Relaxed structures from a DFT study of Hf(NEtMe)4 adsorbed on bare Cu2O(111)

They can include metastable forms and reference structures, such as a clean host or a free molecule. Learned potentials proposed many of the starting structures, and made any amorphous part.

A slab (C12Cu64H32HfN4O32), relaxed in r2SCAN+rVV10 with the first 48 atoms held:
145
Lattice="11.9648 0 0 -5.9824 10.3618 0 0 0 33" pbc="T T F"
O 3.5 1.739 5
O 9.482 1.739 5
O 0.509 6.92 5
O 6.491 6.92 5
Cu -1.04 2.603 5.627
Cu 4.942 2.603 5.627
Cu -4.031 7.784 5.627
Cu 1.951 7.784 5.627
Cu 3.378 0.077 5.687
Cu 9.361 0.077 5.687
Cu 2.124 2.662 5.716
Cu 8.107 2.662 5.716
Cu 0.387 5.258 5.687
Cu 6.369 5.258 5.687
Cu -0.867 7.843 5.716
Cu 5.116 7.843 5.716
O 0.505 3.472 6.111
O 6.487 3.472 6.111
O -2.486 8.653 6.111
O 3.496 8.653 6.111
Cu -2.011 4.684 6.224
Cu 3.971 4.684 6.224
Cu -5.002 9.865 6.224
Cu 0.98 9.865 6.224
O -0.15 0.395 7.472
O 5.833 0.395 7.472
O -3.141 5.576 7.472
O 2.841 5.576 7.472
Cu 0.05 3.676 7.914
Cu 6.032 3.676 7.914
Cu -2.941 8.857 7.914
Cu 3.041 8.857 7.914
Cu 1.334 1.229 8.211
Cu 4.325 1.218 8.158
Cu 7.316 1.229 8.211
Cu 10.307 1.218 8.158
Cu -1.658 6.41 8.211
Cu 1.334 6.399 8.158
Cu 4.325 6.41 8.211
Cu 7.316 6.399 8.158
Cu 2.772 3.872 8.253
Cu 8.754 3.872 8.253
Cu -0.219 9.053 8.253
Cu 5.763 9.053 8.253
O 2.842 2.11 8.836
O 8.824 2.11 8.836
O -0.149 7.291 8.836
O 5.833 7.291 8.836
O -3.382 8.87 9.728
O 2.842 9.223 9.734
O -0.212 3.752 9.767
O 5.824 3.817 9.768
Cu 1.268 4.739 10.326
Cu 4.311 4.753 10.312
Cu 5.71 2.06 10.368
Cu 2.824 7.481 10.384
Cu -1.874 9.734 10.385
Cu 1.232 9.914 10.357
Cu 7.315 4.648 10.528
Cu -1.656 4.656 10.527
Cu -3.255 7.159 10.462
Cu -4.779 9.815 10.532
Cu 4.342 9.984 10.549
Cu -0.16 2.081 10.617
Cu 5.658 7.166 10.647
Cu -0.016 7.258 10.646
Cu 2.783 1.97 10.651
Cu 8.914 2.24 10.657
O 2.787 5.693 10.848
O 5.602 0.293 10.941
O -3.152 5.483 11.277
O -0.16 0.382 11.408
O 2.817 1.81 12.479
O 8.962 2.422 12.491
Cu 2.898 4.753 12.489
O 5.512 7.057 12.477
O 0.073 7.289 12.466
Cu -1.666 7.957 12.518
Cu 6.406 0.688 12.614
Cu 7.186 7.867 12.607
Cu 2.763 0 12.698
Cu 4.125 8.265 12.688
Cu 5.472 5.233 12.775
Cu 0.24 5.473 12.826
Cu 1.467 8.454 12.759
Cu 8.83 0.637 12.889
Cu 4.332 2.756 12.892
Cu 7.265 2.998 12.883
Cu -1.405 3.251 12.877
Cu 1.422 2.891 12.978
Cu -3.155 5.853 13.117
Cu -5.832 10.178 13.184
O -3.21 8.628 13.309
O 2.869 9.318 13.489
O 5.734 3.628 13.581
O 0.099 3.876 13.664
H 5.302 0.392 14.354
H -0.71 8.98 14.436
H 10.768 1.582 14.752
H -0.604 6.633 14.751
H 6.507 5.991 14.901
N -3.349 6.313 14.995
C -0.847 9.879 15.04
N -5.566 9.729 15.072
H 7.436 4.534 15.187
H 5.399 7.856 15.217
H 4.309 9.227 15.185
H 1.226 1.265 15.445
H 3.155 2.215 15.36
C 7.389 5.603 15.422
Hf -3.679 8.578 15.384
H -2.078 4.692 15.496
C 5.278 8.89 15.561
H 4.883 2.199 15.703
N -2.144 9.907 15.667
C 0.42 0.642 15.842
C 11.079 1.418 15.791
C -2.256 5.728 15.82
C -0.962 6.506 15.775
H -0.031 9.912 15.777
C 3.899 2.013 16.137
H -0.749 2.401 16.246
H -1.072 7.496 16.227
H 10.27 0.904 16.311
H -0.184 5.976 16.328
H 7.24 5.696 16.501
C 3.759 0.597 16.682
H 5.249 8.899 16.655
H 0.657 0.415 16.893
H 3.752 2.739 16.94
H -2.607 5.681 16.861
H 2.805 0.499 17.204
H 4.542 0.433 17.441
H 6.159 7.218 17.415
N -3.914 8.175 17.427
H -1.938 8.706 17.855
C 6.926 7.552 18.111
C -2.803 8.293 18.375
H 7.25 6.668 18.684
H -2.507 7.286 18.717
H 6.44 8.233 18.822
H -3.483 10.127 19.321
C -3.096 9.147 19.608
H -2.18 9.299 20.182
H -3.824 8.677 20.27

A slab (C12Cu64H32HfN4O32), relaxed in r2SCAN+rVV10 with the first 48 atoms held:
145
Lattice="11.9648 0 0 -5.9824 10.3618 0 0 0 33" pbc="T T F"
O 3.5 1.739 5
O 9.482 1.739 5
O 0.509 6.92 5
O 6.491 6.92 5
Cu -1.04 2.603 5.627
Cu 4.942 2.603 5.627
Cu -4.031 7.784 5.627
Cu 1.951 7.784 5.627
Cu 3.378 0.077 5.687
Cu 9.361 0.077 5.687
Cu 2.124 2.662 5.716
Cu 8.107 2.662 5.716
Cu 0.387 5.258 5.687
Cu 6.369 5.258 5.687
Cu -0.867 7.843 5.716
Cu 5.116 7.843 5.716
O 0.505 3.472 6.111
O 6.487 3.472 6.111
O -2.486 8.653 6.111
O 3.496 8.653 6.111
Cu -2.011 4.684 6.224
Cu 3.971 4.684 6.224
Cu -5.002 9.865 6.224
Cu 0.98 9.865 6.224
O -0.15 0.395 7.472
O 5.833 0.395 7.472
O -3.141 5.576 7.472
O 2.841 5.576 7.472
Cu 0.05 3.676 7.914
Cu 6.032 3.676 7.914
Cu -2.941 8.857 7.914
Cu 3.041 8.857 7.914
Cu 1.334 1.229 8.211
Cu 4.325 1.218 8.158
Cu 7.316 1.229 8.211
Cu 10.307 1.218 8.158
Cu -1.658 6.41 8.211
Cu 1.334 6.399 8.158
Cu 4.325 6.41 8.211
Cu 7.316 6.399 8.158
Cu 2.772 3.872 8.253
Cu 8.754 3.872 8.253
Cu -0.219 9.053 8.253
Cu 5.763 9.053 8.253
O 2.842 2.11 8.836
O 8.824 2.11 8.836
O -0.149 7.291 8.836
O 5.833 7.291 8.836
O -0.294 3.795 9.742
O 2.765 9.161 9.73
O 5.758 3.862 9.752
O -3.229 8.84 9.758
Cu 1.211 4.739 10.302
Cu 4.258 4.784 10.341
Cu -0.201 2.068 10.42
Cu 5.715 2.131 10.427
Cu 2.752 7.438 10.411
Cu -1.761 9.759 10.429
Cu 4.319 9.914 10.41
Cu 1.241 9.951 10.421
Cu -1.756 4.638 10.53
Cu -3.226 7.145 10.525
Cu -4.679 9.741 10.476
Cu 2.745 1.888 10.648
Cu 7.235 4.673 10.562
Cu -0.097 7.186 10.649
Cu 8.653 2.203 10.654
Cu 5.693 7.23 10.658
O 2.72 5.667 10.905
O -0.133 0.346 11.109
O 5.671 0.381 11.051
O 8.745 5.467 11.327
O 2.663 1.643 12.473
O 8.507 2.311 12.486
Cu 2.625 4.627 12.475
O -0.012 7.071 12.468
O 5.497 7.206 12.482
Cu -0.005 5.22 12.74
Cu -1.656 7.938 12.657
Cu 11.08 0.439 12.849
Cu 10.208 2.941 12.836
Cu 6.851 3.021 12.845
Cu 5.314 5.39 12.819
Cu 7.175 7.907 12.799
Cu 1.361 8.257 12.77
Cu 4.063 8.341 12.764
Cu 5.493 0.074 12.884
Cu 8.564 0.526 12.885
Cu 1.205 2.683 12.894
Cu -3.185 10.224 12.858
Cu 4.061 2.729 12.962
Cu -2.991 5.702 13.168
O -0.212 3.586 13.519
O -3.198 8.524 13.532
O 2.676 9.225 13.543
O 5.381 3.755 13.598
H 0.157 0.65 14.361
H 5.236 0.309 14.538
H -0.295 6.438 14.73
H -0.499 8.844 14.677
H 6.889 5.388 14.945
H 10.514 0.014 15.001
N -3.014 5.939 15.084
H 4.593 8.194 15.098
C 11.469 0.489 15.256
H 7.97 4.055 15.298
C -0.764 9.736 15.25
H -1.614 4.382 15.407
C 7.788 5.119 15.502
H 5.586 6.797 15.469
H 2.696 1.679 15.615
H -0.703 1.484 15.655
H 4.415 2.056 15.723
Hf -3.427 8.086 15.678
C -1.846 5.375 15.812
C -0.61 6.244 15.758
C 5.371 7.82 15.78
N 6.566 8.64 15.763
N -2 9.617 15.925
H 0.085 9.969 15.909
C -5.67 9.985 16.231
C 3.555 1.697 16.295
H 0.219 5.747 16.265
H -0.766 7.204 16.258
H 1.256 0.141 16.427
H 7.597 5.218 16.579
H 4.927 7.783 16.787
C 3.8 0.321 16.909
H -2.141 5.245 16.863
H 3.356 2.436 17.074
H 5.755 9.95 17.192
H 2.964 0.044 17.556
H 4.684 0.373 17.565
N -3.269 7.661 17.712
H 6.734 6.896 17.808
H -1.295 8.246 17.97
C 7.588 7.086 18.458
C -2.079 7.751 18.547
H -1.702 6.74 18.786
H 7.866 6.127 18.926
H 7.235 7.744 19.263
H -2.698 9.496 19.688
C -2.261 8.51 19.862
H -1.291 8.649 20.344
H -2.901 7.974 20.563

The free adsorbate (C12H32HfN4), relaxed in r2SCAN+rVV10:
49
C12H32HfN4
Hf -0.045 -0.315 -0.142
C -2.843 2.289 -1.53
C -2.465 1.576 -0.234
N -1.998 0.212 -0.41
C -3.037 -0.7 -0.843
H -2 2.283 -2.224
H -3.69 1.806 -2.02
H -3.123 3.326 -1.334
H -3.328 1.588 0.453
H -1.676 2.152 0.265
H -3.888 -0.695 -0.144
H -3.434 -0.464 -1.84
H -2.651 -1.722 -0.883
C 0.879 3.648 -0.695
C 1.28 2.392 0.075
N 1.249 1.165 -0.704
C 2.254 1.123 -1.745
H -0.119 3.534 -1.122
H 1.574 3.854 -1.51
H 0.876 4.519 -0.035
H 2.286 2.538 0.503
H 0.606 2.274 0.935
H 2.078 1.858 -2.542
H 2.273 0.136 -2.211
H 3.259 1.318 -1.34
C 1.773 0.424 3.484
C 1.536 -0.652 2.426
N 0.2 -0.654 1.85
C -0.836 -0.997 2.802
H 1.132 0.278 4.355
H 1.571 1.416 3.075
H 2.808 0.398 3.829
H 2.262 -0.511 1.615
H 1.753 -1.64 2.866
H -1.797 -1.09 2.292
H -0.959 -0.244 3.592
H -0.621 -1.957 3.297
C 1.092 -3.67 0.403
C 0.708 -3.371 -1.033
N 0.312 -1.994 -1.225
C -0.001 -1.705 -2.615
H 1.372 -4.719 0.513
H 0.264 -3.459 1.082
H 1.94 -3.056 0.713
H -0.108 -4.043 -1.346
H 1.558 -3.607 -1.695
H -0.821 -2.333 -2.994
H 0.867 -1.853 -3.274
H -0.321 -0.659 -2.738

A slab (C12Cu64H32HfN4O32), relaxed in r2SCAN+rVV10 with the first 48 atoms held:
145
Lattice="11.9648 0 0 -5.9824 10.3618 0 0 0 33" pbc="T T F"
O 3.5 1.739 5
O 9.482 1.739 5
O 0.509 6.92 5
O 6.491 6.92 5
Cu -1.04 2.603 5.627
Cu 4.942 2.603 5.627
Cu -4.031 7.784 5.627
Cu 1.951 7.784 5.627
Cu 3.378 0.077 5.687
Cu 9.361 0.077 5.687
Cu 2.124 2.662 5.716
Cu 8.107 2.662 5.716
Cu 0.387 5.258 5.687
Cu 6.369 5.258 5.687
Cu -0.867 7.843 5.716
Cu 5.116 7.843 5.716
O 0.505 3.472 6.111
O 6.487 3.472 6.111
O -2.486 8.653 6.111
O 3.496 8.653 6.111
Cu -2.011 4.684 6.224
Cu 3.971 4.684 6.224
Cu -5.002 9.865 6.224
Cu 0.98 9.865 6.224
O -0.15 0.395 7.472
O 5.833 0.395 7.472
O -3.141 5.576 7.472
O 2.841 5.576 7.472
Cu 0.05 3.676 7.914
Cu 6.032 3.676 7.914
Cu -2.941 8.857 7.914
Cu 3.041 8.857 7.914
Cu 1.334 1.229 8.211
Cu 4.325 1.218 8.158
Cu 7.316 1.229 8.211
Cu 10.307 1.218 8.158
Cu -1.658 6.41 8.211
Cu 1.334 6.399 8.158
Cu 4.325 6.41 8.211
Cu 7.316 6.399 8.158
Cu 2.772 3.872 8.253
Cu 8.754 3.872 8.253
Cu -0.219 9.053 8.253
Cu 5.763 9.053 8.253
O 2.842 2.11 8.836
O 8.824 2.11 8.836
O -0.149 7.291 8.836
O 5.833 7.291 8.836
O -0.133 4.037 9.736
O -3.329 8.889 9.739
O 5.753 3.86 9.753
O 2.821 8.91 9.77
Cu 5.71 2.092 10.336
Cu 1.27 9.8 10.289
Cu -4.735 9.943 10.339
Cu 4.281 9.912 10.345
Cu -0.145 2.297 10.391
Cu -1.829 9.774 10.384
Cu 7.282 4.641 10.508
Cu -1.672 4.783 10.483
Cu 1.38 4.798 10.53
Cu -3.255 7.2 10.525
Cu 8.949 2.055 10.647
Cu 4.277 4.659 10.6
Cu 2.849 7.224 10.579
Cu -0.198 7.462 10.642
Cu 2.802 2.017 10.659
Cu 5.786 7.065 10.657
O 5.691 0.311 10.871
O -0.238 0.54 10.944
O 8.764 5.496 11.277
O 2.841 5.553 11.419
Cu 6.632 0.44 12.511
O 2.757 1.889 12.488
O 9.141 2.008 12.469
O 5.75 6.841 12.493
O -0.195 7.649 12.462
Cu 5.879 9.886 12.54
Cu -1.363 3.132 12.563
Cu -0.183 5.783 12.587
Cu 1.471 8.425 12.743
Cu 2.507 0.089 12.819
Cu 4.444 2.595 12.76
Cu 7.464 2.684 12.809
Cu 1.365 3.053 12.753
Cu 5.896 5.036 12.789
Cu -1.899 8.251 12.795
Cu 9.072 0.23 12.905
Cu 4.361 7.965 12.923
Cu 7.175 7.888 12.967
Cu -2.682 5.355 13.08
Cu 2.321 5.702 13.231
O 5.933 3.351 13.443
O -0.015 4.096 13.391
O -3.411 8.825 13.607
O 3.01 8.94 13.592
H 0.058 0.929 14.51
H 8.913 3.149 14.748
H 4.367 4.756 14.706
H 10.569 1.874 14.837
N -2.268 5.093 14.979
H 0.162 7.234 14.978
H 2.776 1.577 15.109
N 1.741 5.791 15.102
H 1.777 7.933 15.067
H 7.725 4.356 15.181
C -0.479 1.499 15.3
H -3.73 6.602 15.337
H -2.076 7.183 15.338
H 3.269 3.569 15.395
C 8.748 4.016 15.396
C 1.155 7.112 15.436
Hf -0.082 4.535 15.483
C 3.814 4.489 15.611
C -2.707 6.344 15.64
H 1.896 0.196 15.756
N 0.313 2.577 15.851
C 2.367 1.142 16.025
C 2.89 5.607 16.027
H 11.191 0.776 16.074
H 3.457 6.548 16.061
H 4.549 4.274 16.391
H 1.067 7.223 16.516
H 3.201 0.918 16.694
C 1.391 2.094 16.709
H -2.685 6.26 16.727
C 8.819 3.549 16.846
H 8.005 2.842 17.018
H 2.499 5.437 17.041
H 1.932 2.96 17.107
H 9.757 3.037 17.064
H -0.721 7.135 17.337
N -0.282 5.086 17.506
H 0.962 1.577 17.583
H 8.709 4.368 17.557
C -0.571 6.385 18.113
H -0.356 3.082 18.174
C -0.287 4.089 18.574
H 1.472 6.942 18.629
H -1.53 6.321 18.655
C 0.485 6.893 19.096
H 0.612 4.134 19.202
H -1.152 4.238 19.238
H 0.222 7.895 19.442
H 0.563 6.251 19.973

A slab (C12Cu64H32HfN4O32), relaxed in r2SCAN+rVV10 with the first 48 atoms held:
145
Lattice="11.9648 0 0 -5.9824 10.3618 0 0 0 33" pbc="T T F"
O 3.5 1.739 5
O 9.482 1.739 5
O 0.509 6.92 5
O 6.491 6.92 5
Cu -1.04 2.603 5.627
Cu 4.942 2.603 5.627
Cu -4.031 7.784 5.627
Cu 1.951 7.784 5.627
Cu 3.378 0.077 5.687
Cu 9.361 0.077 5.687
Cu 2.124 2.662 5.716
Cu 8.107 2.662 5.716
Cu 0.387 5.258 5.687
Cu 6.369 5.258 5.687
Cu -0.867 7.843 5.716
Cu 5.116 7.843 5.716
O 0.505 3.472 6.111
O 6.487 3.472 6.111
O -2.486 8.653 6.111
O 3.496 8.653 6.111
Cu -2.011 4.684 6.224
Cu 3.971 4.684 6.224
Cu -5.002 9.865 6.224
Cu 0.98 9.865 6.224
O -0.15 0.395 7.472
O 5.833 0.395 7.472
O -3.141 5.576 7.472
O 2.841 5.576 7.472
Cu 0.05 3.676 7.914
Cu 6.032 3.676 7.914
Cu -2.941 8.857 7.914
Cu 3.041 8.857 7.914
Cu 1.334 1.229 8.211
Cu 4.325 1.218 8.158
Cu 7.316 1.229 8.211
Cu 10.307 1.218 8.158
Cu -1.658 6.41 8.211
Cu 1.334 6.399 8.158
Cu 4.325 6.41 8.211
Cu 7.316 6.399 8.158
Cu 2.772 3.872 8.253
Cu 8.754 3.872 8.253
Cu -0.219 9.053 8.253
Cu 5.763 9.053 8.253
O 2.842 2.11 8.836
O 8.824 2.11 8.836
O -0.149 7.291 8.836
O 5.833 7.291 8.836
O 2.684 8.966 9.745
O -3.159 9.153 9.738
O 5.755 3.627 9.762
O -0.247 3.859 9.752
Cu 7.209 4.648 10.323
Cu -0.255 2.137 10.43
Cu 1.286 4.68 10.402
Cu -1.748 4.763 10.36
Cu 2.764 7.244 10.431
Cu -3.21 7.41 10.376
Cu 4.202 9.83 10.38
Cu -4.7 9.96 10.38
Cu 4.303 4.556 10.459
Cu 5.787 1.949 10.596
Cu 8.834 1.959 10.648
Cu 5.766 7.055 10.638
Cu 1.236 9.799 10.569
Cu -1.661 9.876 10.602
Cu 2.765 2.1 10.664
Cu -0.275 7.222 10.655
O 8.678 5.646 10.91
O 11.676 0.382 11.004
O 2.821 5.505 11.06
O 5.809 0.278 11.446
O 8.889 1.757 12.467
O 2.637 2.14 12.499
Cu 8.658 4.702 12.545
O 5.769 6.887 12.461
O -0.393 7.137 12.483
Cu 7.2 8.003 12.743
Cu -1.954 8.101 12.681
Cu 2.965 10.27 12.684
Cu 2.531 0.322 12.762
Cu 4.293 2.884 12.828
Cu 5.965 5.091 12.84
Cu 1.25 7.896 12.822
Cu 4.266 7.904 12.794
Cu 5.734 10.066 12.757
Cu 7.329 2.683 12.864
Cu 1.083 3.015 12.929
Cu 2.316 5.296 12.852
Cu 10.251 2.866 12.972
Cu -0.396 5.365 12.952
Cu 6.349 0.072 13.238
O -3.391 8.985 13.345
O 5.848 3.443 13.563
O 2.768 8.645 13.581
O -0.358 3.745 13.744
H 3.537 6.276 14.411
H 2.183 4.976 14.52
H 5.853 9.693 14.459
H -1.824 9.27 14.846
H 8.615 1.169 14.915
H 10.629 0.601 14.969
C 2.815 5.778 15.075
N 0.866 10.347 15.112
H 5.752 6.753 15.192
H 7.17 2.099 15.292
C 5.211 10.102 15.336
C 7.684 1.15 15.49
H 6.967 7.975 15.575
H 5.077 1 15.658
H 3.412 5.132 15.734
N 1.949 6.703 15.73
Hf 2.361 8.737 15.735
H -0.71 8.306 15.806
C -1.272 9.246 15.785
C 5.62 0.085 15.937
H 0.464 5.241 15.938
N 4.391 9.098 15.905
H 0.006 0.111 16.02
C 6.19 7.338 16.006
H 7.925 1.118 16.562
C 0.971 5.999 16.557
H -2.007 9.214 16.592
H 6.676 6.643 16.694
C 5.128 8.15 16.74
H 0.196 6.701 16.865
H 5.923 0.208 16.984
H 4.401 7.467 17.198
H 2.252 4.533 17.542
H 5.602 8.691 17.575
C 1.568 5.343 17.799
N 2.007 9.121 17.757
H 0.018 8.414 17.877
H 3.765 10.215 18.003
H 0.778 4.919 18.422
H 2.116 6.082 18.387
C 0.822 8.767 18.52
C 2.922 9.879 18.609
H 8.394 0.427 18.974
H 0.429 9.637 19.071
H 1.011 7.979 19.261
H 3.902 8.165 19.506
C 3.45 9.109 19.819
H 4.211 9.698 20.335
H 2.663 8.886 20.539
